Relaxed structures: In0.1875Ga0.8125Sb/Al0.6875Ga0.3125As0.4375Sb0.5625 on GaSb(001)

Each layer is strained to the substrate's lattice, and an alloy is one quasirandom cell.

Bulk Al0.6875Ga0.3125As0.4375Sb0.5625, strained in its (001) plane (11 Al, 7 As, 5 Ga and 9 Sb atoms), relaxed in r2SCAN+rVV10:
32
Lattice="8.6394 0 0 0 8.6394 0 0 0 11.5136" pbc="T T T"
Al 8.51 4.203 0.729
Al 8.527 0.109 0.757
Al 4.455 4.317 0.832
Al 4.442 0.003 0.861
Sb 2.131 0.032 2.203
As 6.519 0.028 2.234
Sb 2.129 4.284 2.199
As 6.52 4.286 2.225
Ga 6.576 6.472 3.53
Al 6.497 2.16 3.607
Al 2.028 6.489 3.677
Al 2.162 2.145 3.778
As 4.373 2.143 4.995
As 8.603 2.148 4.994
Sb 4.355 6.485 5.017
As 8.581 6.494 5.011
Ga 8.611 4.315 6.3
Ga 8.544 0.012 6.37
Ga 4.34 4.202 6.396
Al 4.444 0.125 6.461
As 6.52 0.051 7.842
Sb 2.132 0.029 7.859
Sb 2.124 4.288 7.861
Sb 6.51 4.292 7.867
Al 6.49 6.602 9.201
Al 6.594 2.058 9.323
Ga 2.153 6.483 9.349
Al 2.022 2.151 9.468
Sb 4.365 2.143 10.811
As 8.569 2.139 10.832
Sb 4.373 6.498 10.809
Sb 8.59 6.492 10.819

A superlattice of the two layers (18 Al, 12 As, 26 Ga, 4 In and 36 Sb atoms), relaxed in r2SCAN:
96
Lattice="8.6394 0 0 0 8.6394 0 0 0 36.0697" pbc="T T T"
In 8.614 0.012 0.731
Ga 4.353 0.097 0.748
Ga 8.607 4.307 0.741
Ga 4.354 4.226 0.759
Sb 2.262 0.02 2.341
Sb 2.175 4.301 2.268
Sb 6.467 4.3 2.328
Sb 6.385 0.021 2.397
Ga 2.229 6.463 3.828
Ga 2.201 2.178 3.869
Ga 6.448 2.178 3.907
Ga 6.424 6.463 3.866
Sb 0.013 2.159 5.334
Sb 0.015 6.481 5.279
Sb 4.316 2.172 5.494
Sb 4.317 6.469 5.487
Ga 4.32 -0.001 7.049
In 0.006 4.336 7.047
Ga 4.32 4.321 7.041
In 0.007 8.624 7.05
Sb 2.267 4.324 8.674
Sb 6.379 4.324 8.676
Sb 2.253 8.635 8.698
Sb 6.393 8.636 8.7
Ga 2.218 2.175 10.213
Ga 6.428 2.175 10.225
Ga 2.219 6.465 10.219
Ga 6.425 6.464 10.231
Sb 0.011 2.242 11.676
Sb 0.011 6.398 11.678
Sb 4.313 2.157 11.834
Sb 4.313 6.481 11.834
In 0.02 0.001 13.329
Ga 0.015 4.319 13.313
Ga 4.308 4.322 13.364
Ga 4.309 8.636 13.378
Sb 2.154 4.323 14.917
Sb 6.49 4.322 14.854
Sb 2.241 8.635 15.013
Sb 6.406 8.636 14.951
Ga 6.457 2.187 16.417
Ga 6.471 6.451 16.431
Ga 2.184 2.184 16.504
Ga 2.174 6.454 16.522
Sb 4.366 2.188 18.033
Sb 8.596 2.166 17.961
Sb 4.368 6.449 18.033
Sb 8.597 6.469 18.006
Al 8.515 0.021 19.525
Al 8.525 4.295 19.55
Al 4.441 4.321 19.622
Al 4.452 8.636 19.557
Sb 2.147 0.017 20.95
As 6.499 0.015 20.993
Sb 2.137 4.3 21.018
As 6.509 4.299 21.016
Ga 6.553 6.478 22.336
Al 6.497 2.154 22.381
Al 2.043 6.506 22.484
Al 2.156 2.129 22.55
As 4.37 2.136 23.786
As 8.599 2.14 23.783
Sb 4.35 6.491 23.846
As 8.579 6.5 23.803
Ga 8.608 4.312 25.103
Ga 8.541 0.012 25.176
Ga 4.337 4.192 25.206
Al 4.441 0.131 25.276
Sb 2.127 0.033 26.677
As 6.52 0.053 26.657
Sb 2.119 4.284 26.681
Sb 6.507 4.289 26.685
Al 6.487 6.609 28.024
Al 6.591 2.052 28.15
Ga 2.148 6.486 28.174
Al 2.014 2.146 28.296
Sb 4.361 2.125 29.643
Sb 4.372 6.513 29.64
As 8.562 2.13 29.667
Sb 8.584 6.497 29.654
Al 8.526 0.109 31.13
Al 8.502 4.2 31.073
Al 4.463 4.315 31.148
Al 4.434 0.003 31.245
Sb 2.144 4.28 32.504
Sb 2.118 0.036 32.612
As 6.523 0.031 32.624
As 6.504 4.281 32.568
Ga 6.57 6.451 33.905
Al 6.484 2.181 33.994
Al 2.02 6.441 34.029
Al 2.169 2.197 34.146
As 4.362 2.169 35.401
As 8.608 2.266 35.361
As 8.588 6.376 35.378
Sb 4.339 6.473 35.384
